Relaxed structures from a DFT study of interstitial H in amorphous In-Ga-Zn oxide (In:Ga:Zn = 1:1:4)

They can include metastable forms and reference structures, such as a clean host or a free molecule. Learned potentials proposed many of the starting structures, and made any amorphous part.

A periodic cell (Ga12In12O84Zn48), relaxed in r2SCAN:
156
Lattice="12.4919 0 0 0 12.4919 0 0 0 12.4919" pbc="T T T"
Ga 2.5 2.09 0.074
O 2.906 4.64 0.067
Zn 0.59 7.048 0.12
O 1.961 0.324 0.219
Zn 5.424 10.787 0.25
O 9.617 5.989 0.337
O 5.379 7.532 0.347
O 5.657 0.239 0.388
O 6.393 4.529 0.406
In 7.405 6.326 0.369
Zn 3.824 6.44 0.368
O 11.275 0.81 0.768
O 8.509 2.158 0.794
O 9.608 9.038 0.945
O 8.408 11.778 1.049
Zn 2.754 11.318 1.313
Zn 11.568 9.703 1.358
Zn 0.434 0.297 1.54
Ga 7.326 3.348 1.513
O 3.293 2.446 1.734
O 0.833 10.843 1.778
Zn 4.918 1.179 1.907
Ga 3.106 4.28 1.887
In 9.631 0.778 1.997
O 0.329 6.731 2.028
Zn 10.12 5.313 2.102
O 5.673 10.19 2.1
O 7.302 7.345 2.181
Zn 5.451 8.21 2.196
O 3.809 5.982 2.251
Ga 8.886 8.272 2.468
Zn 7.432 11.049 2.525
O 6.07 2.542 2.612
O 8.313 4.483 2.607
O 3.587 12.413 2.725
O 0.726 1.48 3.125
O 10.691 11.822 3.094
O 1.803 4.412 3.195
In 2.059 6.679 3.175
O 9.779 6.899 3.218
O 11.611 9.174 3.256
O 2.214 8.781 3.376
Ga 0.82 9.929 3.414
Zn 0.195 3.341 3.49
Zn 11.636 7.221 3.537
O 11.031 4.293 3.559
O 8.403 9.666 3.593
Zn 4.899 11.285 3.589
Zn 2.649 1.427 3.675
Zn 7.495 5.915 3.653
O 9.04 1.691 3.795
O 6.623 12.256 3.832
Zn 12.091 0.182 4.072
Zn 9.243 3.551 4.124
O 5.046 8.287 4.115
Zn 10.199 10.329 4.153
Ga 5.709 3.238 4.298
O 5.901 5.009 4.377
O 3.932 2.804 4.687
Zn 6.838 8.971 4.692
Ga 7.692 0.878 4.801
O 0.667 11.087 4.796
Zn 3.398 8.946 4.917
O 2.937 6.271 5.012
Zn 2.544 4.273 5.12
Zn 5.064 6.551 5.11
O 7.274 7.173 5.097
O 3.944 10.843 5.253
O 6.901 2.421 5.486
O 11.775 6.938 5.487
O 0.519 3.702 5.553
O 2.266 1.032 5.693
O 9.143 4.773 5.738
O 11.691 0.672 5.868
In 11.267 4.89 5.873
Zn 2.216 11.604 5.864
O 8.724 0.024 6.11
O 10.451 9.947 6.078
O 6.804 10.132 6.185
Zn 0.639 1.911 6.326
Zn 3.924 1.747 6.366
O 2.41 8.484 6.502
Ga 11.037 8.219 6.609
Ga 5.268 10.982 6.563
Zn 11.893 11.231 6.609
In 8.018 6.378 6.756
Zn 8.555 10.694 6.784
O 5.226 0.308 6.866
Ga 10.14 0.928 6.871
Zn 8.093 3.319 6.914
Ga 2.778 6.669 6.872
O 2.889 4.702 7.08
O 10.069 2.718 7.17
O 4.648 6.718 7.182
O 9.618 7.483 7.486
O 1.156 11.23 7.522
O 6.899 4.79 7.65
Zn 4.863 4.61 7.794
Zn 1.305 4.147 8.04
O 11.947 4.955 8.006
O 4.503 10.134 8.039
O 4.525 2.579 8.105
O 12.082 8.532 8.133
Ga 5.961 1.342 8.245
Zn 5.248 8.282 8.241
In 1.591 9.249 8.206
O 10.889 12.304 8.181
O 7.649 1.933 8.287
O 0.587 2.199 8.302
O 7.106 7.553 8.432
Zn 11.294 3.126 8.619
O 1.838 6.956 8.639
O 8.37 10.417 8.695
Zn 0.611 0.225 8.759
Zn 3.894 11.677 8.916
In 12.149 6.689 9.225
In 8.897 8.452 9.321
O 2.608 0.401 9.511
Zn 3.017 2.417 9.49
O 5.608 12.485 9.549
In 7.051 5.734 9.606
Zn 9.859 11.606 9.609
O 2.247 4.264 9.763
O 5.075 5.067 9.95
Zn 7.166 11.376 9.921
In 3.253 6.175 10.025
O 4.388 8.059 10.049
In 8.463 2.402 10.178
O 8.608 4.52 10.205
O 10.297 7.141 10.206
O 1.538 9.898 10.202
O 10.589 2.705 10.362
O 12.446 12.119 10.582
O 8.556 0.223 10.655
O 10.073 10.001 10.747
Zn 12.09 10.1 10.849
O 7.564 7.294 11.02
O 6.6 2.304 11.096
Zn 10.183 5.22 11.065
Zn 1.978 11.753 11.051
Zn 5.162 0.952 11.166
O 12.279 5.722 11.177
Zn 5.947 8.439 11.184
Zn 2.983 8.979 11.223
O 3.833 2.326 11.306
In 11.793 1.439 11.422
Zn 5.299 3.749 11.445
Zn 1.222 4.462 11.441
O 6.839 10.177 11.466
O 2.369 7.207 11.752
O 0.85 2.691 12.022
Zn 10.339 7.784 12.066
Zn 8.764 10.397 12.214
O 3.535 10.554 12.181
O 12.108 8.724 12.268
Zn 7.547 0.707 12.374

A periodic cell (Ga12HIn12O84Zn48, charge -1), relaxed in r2SCAN:
157
Lattice="12.4919 0 0 0 12.4919 0 0 0 12.4919" pbc="T T T"
Zn 0.607 6.993 0.071
O 1.849 0.241 0.227
Ga 2.445 1.983 0.17
O 5.492 7.37 0.232
Zn 5.397 10.779 0.23
O 6.485 4.395 0.297
O 2.98 4.667 0.297
O 9.604 5.893 0.259
In 7.406 6.268 0.342
O 5.733 0.243 0.441
Zn 3.844 6.418 0.411
O 8.434 2.071 0.666
O 11.269 0.849 0.76
O 9.633 8.941 0.939
O 8.48 11.676 1.089
Zn 11.637 9.482 1.389
Zn 2.698 11.279 1.354
Ga 7.34 3.28 1.508
Zn 0.34 0.195 1.603
O 3.231 2.247 1.819
O 0.802 10.771 1.834
In 9.633 0.761 1.971
Ga 3.338 4.096 2.029
Zn 10.166 5.239 1.982
O 0.26 6.811 2.002
Zn 4.982 1.071 2.057
Zn 5.391 8.194 2.132
O 5.649 10.145 2.068
O 7.276 7.316 2.165
O 3.872 6.842 2.325
O 8.315 4.456 2.546
Ga 8.849 8.253 2.478
Zn 7.39 11.022 2.53
H 4.701 4.512 2.587
O 6.132 2.486 2.66
O 3.583 12.307 2.765
O 0.723 1.471 3.119
O 1.888 4.493 3.148
In 1.976 6.748 3.139
O 9.795 6.831 3.065
O 10.717 11.884 3.139
O 11.564 9.165 3.318
Zn 0.252 3.374 3.413
O 11.046 4.234 3.399
O 8.414 9.695 3.549
Ga 0.75 9.963 3.526
Zn 11.576 7.195 3.588
O 2.113 8.808 3.606
Zn 4.877 11.142 3.614
Zn 2.639 1.349 3.696
O 8.977 1.705 3.701
Zn 7.715 5.951 3.688
O 6.545 12.29 3.761
Zn 12.062 0.275 4.148
Zn 9.291 3.544 4.054
Zn 4.782 6.411 4.15
Zn 10.165 10.373 4.154
Ga 5.739 3.332 4.284
O 5.142 8.346 4.253
O 6.09 5.106 4.524
Ga 7.653 0.892 4.741
O 3.986 2.858 4.737
Zn 6.9 8.944 4.792
O 0.623 11.161 4.867
O 2.967 6.281 4.983
O 7.851 7.348 4.997
Zn 3.456 8.938 5.009
Zn 2.496 4.257 5.106
O 3.947 10.878 5.316
O 6.883 2.424 5.461
O 0.451 3.684 5.457
O 11.701 6.89 5.515
O 2.309 1.073 5.713
O 9.117 4.728 5.667
O 11.7 0.725 5.945
In 11.221 4.828 5.947
Zn 2.212 11.638 5.906
O 8.753 0.048 6.005
O 10.416 9.942 6.086
O 6.847 10.287 6.121
Zn 0.672 1.962 6.346
Zn 4.021 1.779 6.394
Ga 10.946 8.192 6.623
O 2.482 8.445 6.589
Ga 5.305 11.065 6.597
In 7.919 6.36 6.706
Zn 11.854 11.247 6.654
Zn 8.587 10.753 6.803
Ga 10.095 0.971 6.875
Zn 8.063 3.293 6.887
Ga 2.767 6.617 6.872
O 2.738 4.68 7.023
O 5.142 0.339 7.14
O 10.103 2.774 7.153
O 9.588 7.375 7.531
O 1.144 11.228 7.553
O 6.889 4.773 7.651
O 4.377 6.583 7.817
Zn 4.837 4.61 7.88
O 11.938 4.929 8.042
O 4.559 10.159 8.038
O 12.014 8.559 8.12
O 7.743 1.841 8.217
O 4.505 2.657 8.168
Zn 1.3 4.17 8.175
In 1.534 9.224 8.227
O 10.782 12.296 8.164
O 0.589 2.211 8.332
Zn 5.212 8.333 8.316
O 7.041 7.542 8.385
Ga 5.982 1.504 8.594
Zn 11.285 3.11 8.651
O 1.712 6.973 8.684
O 8.348 10.371 8.701
Zn 0.66 0.244 8.769
Zn 3.943 11.775 8.835
In 12.141 6.689 9.243
In 8.886 8.393 9.315
O 2.613 0.424 9.539
Zn 3.029 2.432 9.573
In 7.066 5.722 9.606
Zn 9.824 11.592 9.626
O 5.589 12.428 9.699
O 2.349 4.312 9.822
In 3.354 6.309 9.889
Zn 7.125 11.299 9.899
O 5.12 5.143 10.086
O 4.386 8.225 10.134
In 8.451 2.387 10.164
O 8.618 4.487 10.179
O 10.32 7.099 10.207
O 1.503 9.894 10.229
O 10.592 2.719 10.403
O 6.342 2.378 10.467
O 12.417 12.138 10.547
O 8.503 0.235 10.641
O 10.075 10.005 10.744
Zn 12.065 10.089 10.844
Zn 10.243 5.109 11.027
O 7.654 7.314 10.974
Zn 1.972 11.727 11.033
O 12.309 5.644 11.194
Zn 6.005 8.424 11.184
Zn 5.164 0.971 11.275
Zn 2.939 8.976 11.283
In 11.852 1.462 11.427
O 3.792 2.3 11.429
Zn 5.223 3.757 11.439
Zn 1.387 4.511 11.532
O 6.871 10.172 11.518
O 2.396 7.154 11.733
O 0.889 2.724 12.039
Zn 10.337 7.681 12.068
O 12.112 8.662 12.222
Zn 8.791 10.277 12.24
O 3.512 10.551 12.234
Zn 7.614 0.479 12.379

A periodic cell (Ga12HIn12O84Zn48, charge -1), relaxed in HSE06:
157
Lattice="12.4919 0 0 0 12.4919 0 0 0 12.4919" pbc="T T T"
Zn 0.618 7.012 0.076
O 1.851 0.256 0.232
Ga 2.437 1.999 0.155
O 9.577 5.926 0.249
O 5.49 7.368 0.239
Zn 5.395 10.79 0.242
O 6.505 4.397 0.297
O 2.933 4.687 0.315
In 7.389 6.274 0.338
O 5.728 0.254 0.424
Zn 3.829 6.426 0.421
O 8.439 2.07 0.695
O 11.265 0.848 0.763
O 9.628 8.955 0.945
O 8.475 11.688 1.1
Zn 11.631 9.498 1.396
Zn 2.692 11.289 1.353
Ga 7.343 3.281 1.516
Zn 0.343 0.212 1.606
O 3.21 2.262 1.806
O 0.804 10.781 1.847
In 9.637 0.758 1.978
Zn 4.951 1.106 2.012
Ga 3.317 4.105 2.029
Zn 10.143 5.24 1.961
O 0.292 6.821 2.015
Zn 5.392 8.198 2.142
O 5.645 10.151 2.076
O 7.278 7.312 2.157
O 3.869 6.845 2.331
Ga 8.848 8.245 2.47
Zn 7.395 11.014 2.542
H 4.695 4.513 2.567
O 8.313 4.452 2.555
O 6.121 2.489 2.65
O 3.588 12.327 2.757
O 0.713 1.47 3.133
In 1.989 6.758 3.149
O 9.799 6.833 3.051
O 10.714 11.885 3.144
O 1.889 4.501 3.166
O 11.046 4.217 3.333
O 11.571 9.164 3.318
Zn 0.25 3.384 3.409
O 8.418 9.677 3.547
Ga 0.749 9.963 3.529
Zn 11.574 7.192 3.578
O 2.106 8.808 3.623
Zn 4.887 11.184 3.616
Zn 2.631 1.351 3.697
O 8.99 1.7 3.703
Zn 7.694 5.945 3.676
O 6.571 12.277 3.785
Zn 9.324 3.545 4.041
Zn 10.167 10.362 4.15
Zn 12.058 0.265 4.161
Zn 4.775 6.408 4.16
Ga 5.737 3.321 4.278
O 5.147 8.338 4.262
O 6.077 5.092 4.506
Ga 7.67 0.895 4.743
O 3.987 2.855 4.738
Zn 6.909 8.927 4.803
O 0.621 11.152 4.871
O 2.961 6.292 4.992
O 7.841 7.319 5.003
Zn 3.458 8.939 5.013
Zn 2.497 4.266 5.106
O 3.951 10.88 5.314
O 6.888 2.422 5.45
O 0.422 3.695 5.461
O 11.694 6.889 5.514
O 2.304 1.075 5.716
O 9.156 4.717 5.679
Zn 2.207 11.64 5.902
O 8.753 0.048 6.013
O 11.701 0.718 5.957
In 11.233 4.849 5.98
O 10.421 9.932 6.086
O 6.85 10.276 6.127
Zn 0.663 1.968 6.339
Zn 4.019 1.772 6.392
Ga 10.947 8.189 6.622
O 2.501 8.443 6.613
Ga 5.309 11.054 6.59
In 7.945 6.345 6.704
Zn 11.854 11.244 6.668
Zn 8.586 10.753 6.813
Ga 10.098 0.955 6.882
Zn 8.067 3.282 6.882
Ga 2.768 6.615 6.881
O 2.723 4.686 7.018
O 5.13 0.326 7.143
O 10.09 2.747 7.176
O 9.588 7.378 7.525
O 6.905 4.777 7.643
O 1.151 11.219 7.558
O 4.372 6.569 7.826
Zn 4.849 4.608 7.886
O 4.576 10.153 8.032
O 11.931 4.932 8.062
O 12.024 8.535 8.111
O 7.726 1.836 8.214
O 4.51 2.653 8.168
Zn 1.299 4.178 8.182
In 1.525 9.216 8.223
O 10.763 12.264 8.158
O 0.603 2.212 8.325
Zn 5.215 8.32 8.313
O 7.051 7.52 8.379
Ga 5.977 1.495 8.59
Zn 11.293 3.09 8.65
O 1.711 6.968 8.691
O 8.342 10.348 8.713
Zn 0.697 0.245 8.779
Zn 3.962 11.779 8.82
In 12.148 6.69 9.25
In 8.871 8.379 9.299
O 2.632 0.42 9.55
Zn 3.039 2.441 9.579
In 7.072 5.711 9.594
Zn 9.808 11.584 9.63
O 5.595 12.431 9.693
O 2.355 4.325 9.823
In 3.358 6.311 9.886
Zn 7.124 11.294 9.918
In 8.454 2.375 10.134
O 5.13 5.149 10.081
O 4.394 8.214 10.129
O 8.622 4.474 10.154
O 10.321 7.123 10.193
O 1.506 9.892 10.213
O 10.576 2.648 10.379
O 6.358 2.369 10.469
O 8.488 0.23 10.643
O 12.432 12.149 10.551
O 10.08 10.012 10.76
Zn 12.071 10.098 10.848
Zn 10.203 5.168 11.018
O 7.646 7.292 10.962
Zn 1.979 11.731 11.041
O 12.3 5.666 11.191
Zn 6.007 8.411 11.188
Zn 5.153 0.974 11.26
Zn 2.947 8.982 11.262
In 11.84 1.451 11.436
O 3.797 2.317 11.433
Zn 5.262 3.754 11.422
Zn 1.369 4.513 11.522
O 6.861 10.164 11.527
O 2.405 7.16 11.722
O 0.882 2.714 12.004
Zn 10.332 7.718 12.056
O 12.112 8.675 12.234
Zn 8.785 10.29 12.248
O 3.507 10.556 12.234
Zn 7.619 0.498 12.392

A periodic cell (Ga12HIn12O84Zn48, charge +1), relaxed in r2SCAN:
157
Lattice="12.4919 0 0 0 12.4919 0 0 0 12.4919" pbc="T T T"
Ga 2.427 2.012 0.139
O 3.179 4.653 0.092
Zn 0.555 6.99 0.068
O 1.827 0.298 0.259
O 10.097 5.927 0.338
Zn 5.37 10.743 0.276
O 5.667 0.209 0.428
In 7.995 5.916 0.368
Zn 3.747 6.554 0.441
O 4.854 8.058 0.458
O 8.473 2.087 0.699
O 6.263 4.579 0.665
O 11.292 0.952 0.814
O 9.679 8.982 0.896
O 8.515 11.717 1.104
Zn 11.636 9.578 1.349
Zn 2.731 11.351 1.346
H 5.786 5.014 1.394
Zn 0.347 0.22 1.608
Ga 7.383 3.191 1.626
O 3.28 2.404 1.765
O 0.835 10.793 1.82
Zn 4.92 1.142 1.939
Ga 3.108 4.225 1.912
O 7.319 7.257 1.946
In 9.654 0.791 2.011
O 0.155 6.645 2.025
Zn 10.72 5.43 2.075
Zn 5.58 8.339 2.172
O 5.725 10.296 2.16
O 8.418 4.537 2.35
O 3.818 5.928 2.358
Ga 8.843 8.253 2.373
Zn 7.469 11.099 2.585
O 6.046 2.524 2.664
O 3.588 12.4 2.77
O 9.768 6.865 3.108
O 0.766 1.431 3.165
O 1.77 4.404 3.176
In 1.889 6.609 3.204
O 10.693 11.916 3.201
O 11.608 9.205 3.275
O 2.154 8.674 3.463
O 8.416 9.634 3.529
Ga 0.837 9.919 3.468
Zn 0.209 3.242 3.55
O 11.115 4.298 3.595
Zn 7.775 5.961 3.613
Zn 2.671 1.387 3.739
O 8.91 1.834 3.679
Zn 11.52 7.329 3.7
Zn 4.939 11.327 3.655
O 6.652 12.326 3.865
Zn 9.291 3.673 4.015
O 5.103 8.24 4.08
Zn 10.163 10.348 4.131
Zn 12.144 0.176 4.168
Zn 4.796 6.328 4.19
O 6.11 5.014 4.25
Ga 5.754 3.254 4.36
O 3.967 2.853 4.713
Zn 6.864 8.92 4.735
Ga 7.714 0.954 4.829
O 0.722 11.08 4.84
Zn 3.46 8.911 4.926
O 2.971 6.26 4.991
O 7.624 7.241 5.012
Zn 2.496 4.229 5.159
O 3.992 10.821 5.301
O 6.909 2.462 5.582
O 0.512 3.65 5.563
O 11.763 6.923 5.558
O 9.134 4.763 5.704
O 2.338 1.032 5.755
In 11.256 4.835 5.942
Zn 2.262 11.592 5.93
O 11.764 0.684 5.954
O 8.769 0.115 6.119
O 10.451 9.978 6.068
O 6.866 10.189 6.124
Zn 4.001 1.776 6.401
Zn 0.719 1.912 6.431
Ga 11.006 8.247 6.636
O 2.559 8.46 6.567
Ga 5.34 11.017 6.596
Zn 11.901 11.216 6.66
In 7.951 6.418 6.778
Zn 8.585 10.762 6.783
O 5.318 0.35 6.908
Ga 10.195 0.966 6.918
Ga 2.843 6.63 6.893
Zn 8.151 3.353 6.983
O 2.828 4.687 7.041
O 10.131 2.766 7.193
O 9.587 7.508 7.488
O 1.164 11.2 7.55
O 7.016 4.843 7.814
O 4.467 6.601 7.826
Zn 4.902 4.606 8.002
O 11.941 4.945 8.038
O 4.569 2.617 8.147
Zn 1.316 4.213 8.121
O 4.649 10.181 8.099
O 12.043 8.591 8.15
In 1.593 9.212 8.232
O 10.889 12.328 8.233
Ga 6.027 1.394 8.307
O 0.619 2.213 8.407
Zn 5.287 8.339 8.427
O 7.683 2.082 8.472
O 1.748 6.972 8.64
O 7.137 7.589 8.568
Zn 11.318 3.117 8.682
O 8.372 10.484 8.697
Zn 0.618 0.194 8.797
Zn 3.954 11.68 8.98
In 12.146 6.713 9.219
In 8.97 8.517 9.293
O 2.606 0.365 9.495
Zn 2.991 2.37 9.481
O 5.641 0.062 9.614
O 2.405 4.301 9.742
Zn 9.829 11.672 9.664
In 7.094 5.782 9.773
In 3.368 6.325 9.89
Zn 7.134 11.351 9.951
O 5.131 5.128 10.123
O 10.261 7.063 10.172
O 4.432 8.185 10.201
O 1.544 9.896 10.228
In 8.353 2.482 10.472
O 10.57 2.897 10.472
O 12.419 12.186 10.621
O 8.517 0.28 10.71
O 10.093 9.999 10.72
Zn 12.114 10.12 10.82
O 8.459 4.607 10.896
Zn 10.439 4.98 11.1
O 12.383 5.665 11.11
Zn 1.996 11.742 11.066
Zn 5.19 1.022 11.238
O 3.701 2.228 11.331
O 6.434 2.508 11.259
O 7.547 7.226 11.292
Zn 1.438 4.511 11.403
Zn 5.997 8.363 11.418
Zn 3.001 8.979 11.373
In 11.84 1.537 11.457
O 6.87 10.187 11.525
Zn 4.971 3.815 11.55
O 2.319 7.15 11.714
Zn 10.406 7.774 11.974
O 0.863 2.821 12.104
O 12.162 8.706 12.221
Zn 8.771 10.316 12.234
O 3.484 10.669 12.181
Zn 7.544 0.508 12.444

A periodic cell (Ga12HIn12O84Zn48, charge +1), relaxed in HSE06:
157
Lattice="12.4919 0 0 0 12.4919 0 0 0 12.4919" pbc="T T T"
Ga 2.429 2.025 0.129
O 3.192 4.653 0.088
Zn 0.585 7.008 0.081
In 7.93 6.008 0.238
O 1.836 0.313 0.271
O 10.008 5.904 0.342
Zn 5.364 10.767 0.279
O 5.679 0.221 0.421
Zn 3.763 6.556 0.423
O 4.909 8.025 0.438
O 8.512 2.092 0.738
O 6.337 4.622 0.713
O 11.295 0.982 0.829
O 9.675 8.966 0.892
O 8.52 11.722 1.116
H 5.872 5.053 1.448
Zn 11.644 9.58 1.359
Zn 2.72 11.351 1.351
Zn 0.352 0.238 1.613
Ga 7.415 3.203 1.633
O 3.283 2.426 1.747
O 0.835 10.805 1.837
Zn 4.913 1.163 1.914
Ga 3.112 4.243 1.907
O 7.338 7.233 1.911
In 9.672 0.77 2.028
O 0.287 6.716 2.029
Zn 10.387 5.265 2.119
Zn 5.589 8.349 2.16
O 5.723 10.301 2.155
O 3.834 5.939 2.344
Ga 8.853 8.23 2.364
O 8.466 4.455 2.482
Zn 7.471 11.085 2.591
O 6.08 2.504 2.651
O 3.598 12.416 2.761
O 9.766 6.858 3.119
O 0.753 1.44 3.182
O 1.799 4.422 3.187
In 1.967 6.651 3.204
O 10.719 11.881 3.181
O 11.623 9.174 3.272
Zn 0.227 3.276 3.547
O 2.183 8.714 3.485
O 8.42 9.606 3.516
Ga 0.832 9.914 3.475
O 11.099 4.275 3.629
Zn 7.75 5.943 3.595
Zn 11.572 7.252 3.583
Zn 4.941 11.344 3.65
Zn 2.66 1.381 3.737
O 8.973 1.747 3.739
O 6.668 12.297 3.893
Zn 9.298 3.576 4.146
O 5.116 8.246 4.07
Zn 10.181 10.311 4.115
Zn 12.135 0.172 4.179
O 6.087 4.986 4.184
Zn 4.819 6.339 4.2
Ga 5.766 3.229 4.34
O 3.985 2.842 4.712
Zn 6.886 8.901 4.743
O 0.709 11.071 4.846
Ga 7.726 0.917 4.856
Zn 3.479 8.929 4.941
O 2.996 6.277 4.997
O 7.574 7.191 5.013
Zn 2.514 4.24 5.148
O 3.999 10.838 5.305
O 11.753 6.935 5.503
O 6.945 2.464 5.554
O 0.517 3.668 5.573
O 2.326 1.032 5.753
O 9.181 4.75 5.771
In 11.293 4.885 5.919
Zn 2.25 11.592 5.929
O 11.748 0.677 5.965
O 10.447 9.961 6.061
O 6.865 10.173 6.127
O 8.746 0.094 6.176
Zn 3.996 1.761 6.388
Zn 0.701 1.915 6.422
Ga 11.004 8.231 6.606
O 2.586 8.469 6.594
Ga 5.353 11.024 6.588
Zn 11.899 11.203 6.657
In 7.988 6.401 6.765
Zn 8.584 10.729 6.804
O 5.331 0.355 6.898
Ga 10.19 0.93 6.944
Ga 2.844 6.638 6.897
Zn 8.144 3.341 7.015
O 2.826 4.699 7.03
O 10.087 2.707 7.254
O 9.591 7.509 7.482
O 1.16 11.186 7.553
O 6.986 4.851 7.773
O 4.453 6.595 7.841
Zn 4.867 4.597 7.977
O 11.934 4.954 8.03
O 4.539 2.608 8.141
Zn 1.31 4.223 8.108
O 12.048 8.554 8.117
O 4.675 10.201 8.094
In 1.568 9.204 8.226
O 10.895 12.287 8.241
Ga 5.996 1.396 8.306
O 0.618 2.217 8.4
Zn 5.28 8.344 8.398
O 7.621 2.119 8.513
O 7.134 7.583 8.507
O 1.738 6.969 8.637
Zn 11.312 3.12 8.677
O 8.365 10.457 8.723
Zn 0.605 0.185 8.806
Zn 3.962 11.681 8.989
In 12.141 6.708 9.217
In 8.947 8.492 9.297
O 2.596 0.351 9.5
Zn 2.962 2.363 9.478
O 5.635 0.081 9.621
O 2.399 4.315 9.732
In 7.053 5.793 9.701
Zn 9.816 11.662 9.675
In 3.362 6.337 9.874
Zn 7.136 11.371 9.96
O 5.121 5.145 10.134
O 10.269 7.078 10.172
O 4.414 8.201 10.171
O 1.523 9.903 10.212
In 8.331 2.508 10.472
O 10.554 2.914 10.486
O 12.407 12.22 10.643
O 8.51 0.309 10.707
O 10.091 10.002 10.734
O 8.419 4.645 10.835
Zn 12.103 10.13 10.829
Zn 10.417 4.991 11.1
O 12.371 5.687 11.118
Zn 1.98 11.756 11.077
Zn 5.208 1.052 11.244
O 7.539 7.292 11.172
O 3.697 2.231 11.317
O 6.453 2.535 11.347
Zn 2.982 8.99 11.34
Zn 1.427 4.519 11.387
Zn 5.974 8.415 11.372
In 11.819 1.561 11.476
Zn 4.958 3.825 11.549
O 6.864 10.213 11.531
O 2.339 7.147 11.697
Zn 10.431 7.771 11.978
O 0.867 2.821 12.083
O 12.166 8.714 12.23
Zn 8.767 10.314 12.244
O 3.474 10.66 12.186
Zn 7.566 0.533 12.466

A periodic cell (Ga12HIn12O84Zn48, charge +1), relaxed in r2SCAN:
157
Lattice="12.4919 0 0 0 12.4919 0 0 0 12.4919" pbc="T T T"
Ga 2.504 2.068 0.089
O 2.941 4.665 0.074
Zn 0.566 7.017 0.132
O 1.965 0.306 0.236
O 9.641 6.008 0.349
O 5.404 7.505 0.338
Zn 5.431 10.812 0.266
O 5.668 0.252 0.399
O 6.39 4.54 0.434
In 7.443 6.309 0.351
Zn 3.805 6.488 0.424
O 11.277 0.809 0.761
O 8.526 2.183 0.806
O 9.654 9.055 0.908
O 8.433 11.802 1.059
Zn 11.612 9.691 1.318
Zn 2.76 11.317 1.337
Zn 0.421 0.284 1.545
Ga 7.337 3.362 1.532
O 3.298 2.455 1.744
O 0.834 10.832 1.782
Zn 4.916 1.208 1.896
Ga 3.067 4.286 1.89
In 9.651 0.817 2.011
O 0.141 6.654 2.016
Zn 10.169 5.346 2.12
Zn 5.617 8.336 2.087
O 7.352 7.389 2.153
O 5.703 10.242 2.156
O 3.658 6.03 2.302
Ga 8.955 8.292 2.414
Zn 7.463 11.112 2.538
O 6.088 2.538 2.631
O 8.327 4.519 2.601
O 3.599 12.427 2.737
O 0.738 1.472 3.123
O 10.718 11.879 3.114
O 1.75 4.364 3.18
In 1.827 6.582 3.23
O 11.573 9.18 3.229
O 9.705 6.902 3.285
H 4.315 7.096 3.368
O 2.097 8.685 3.377
Ga 0.788 9.92 3.415
Zn 0.155 3.299 3.513
O 8.493 9.702 3.546
O 11.029 4.31 3.613
Zn 7.493 5.963 3.623
Zn 11.557 7.251 3.602
Zn 4.921 11.359 3.629
Zn 2.654 1.441 3.676
O 9.036 1.729 3.806
O 4.765 7.849 3.855
O 6.656 12.251 3.884
Zn 12.13 0.196 4.102
Zn 9.225 3.591 4.131
Zn 10.264 10.392 4.174
Ga 5.706 3.251 4.303
O 5.889 5.031 4.315
O 3.93 2.815 4.704
Ga 7.706 0.914 4.821
Zn 7.283 9.001 4.846
O 0.673 11.068 4.805
Zn 3.32 8.841 4.87
O 2.756 6.225 5.053
O 7.144 7.188 5.141
Zn 2.522 4.244 5.152
O 3.974 10.701 5.221
Zn 5.185 6.457 5.346
O 6.886 2.441 5.508
O 11.761 6.937 5.519
O 0.533 3.671 5.574
O 2.297 0.981 5.686
O 9.13 4.806 5.758
O 11.723 0.677 5.894
In 11.274 4.865 5.899
Zn 2.246 11.55 5.853
O 8.747 0.063 6.122
O 10.465 9.97 6.088
O 6.845 10.152 6.216
Zn 3.938 1.728 6.367
Zn 0.692 1.887 6.353
O 2.413 8.477 6.52
Ga 11.053 8.243 6.636
Ga 5.262 10.938 6.562
Zn 11.909 11.244 6.641
O 5.232 0.266 6.848
In 8.036 6.373 6.775
Ga 10.169 0.961 6.88
Zn 8.086 3.326 6.933
Ga 2.735 6.648 6.893
Zn 8.591 10.78 6.865
O 2.927 4.677 7.127
O 10.086 2.755 7.165
O 4.615 6.745 7.192
O 9.579 7.56 7.459
O 1.181 11.229 7.527
O 6.869 4.798 7.642
Zn 4.841 4.539 7.866
O 11.967 4.954 8.015
O 4.502 10.123 8.048
O 4.527 2.524 8.12
Zn 1.322 4.135 8.066
Ga 5.976 1.304 8.232
O 12.093 8.537 8.159
In 1.608 9.252 8.223
O 10.88 12.311 8.188
O 7.653 1.933 8.295
O 0.602 2.191 8.323
Zn 5.236 8.281 8.277
O 7.093 7.547 8.429
Zn 11.308 3.131 8.633
O 1.843 6.947 8.663
O 8.362 10.425 8.735
Zn 0.639 0.22 8.773
Zn 3.901 11.669 8.929
In 12.169 6.684 9.241
In 8.886 8.455 9.336
O 2.619 0.39 9.533
Zn 3.02 2.4 9.513
In 7.04 5.734 9.611
Zn 9.873 11.622 9.636
O 5.617 12.475 9.557
O 2.256 4.252 9.789
O 5.071 5.054 9.957
Zn 7.171 11.383 9.964
In 3.249 6.166 10.069
O 4.383 8.051 10.075
In 8.46 2.411 10.191
O 8.596 4.529 10.223
O 10.297 7.122 10.182
O 1.56 9.911 10.213
O 10.591 2.728 10.373
O 12.445 12.125 10.583
O 8.566 0.232 10.676
O 10.087 10.001 10.749
Zn 12.102 10.101 10.832
O 7.577 7.306 11.011
O 6.606 2.315 11.125
Zn 10.193 5.204 11.072
Zn 1.976 11.752 11.068
Zn 5.177 0.961 11.166
O 12.279 5.702 11.184
Zn 5.955 8.443 11.187
O 3.837 2.32 11.328
Zn 2.976 8.977 11.254
In 11.796 1.45 11.423
Zn 5.289 3.755 11.482
Zn 1.233 4.451 11.462
O 6.846 10.177 11.505
O 2.354 7.209 11.782
O 0.858 2.686 12.05
Zn 10.36 7.788 12.027
O 12.137 8.709 12.235
Zn 8.788 10.431 12.215
O 3.555 10.529 12.23
Zn 7.558 0.735 12.393
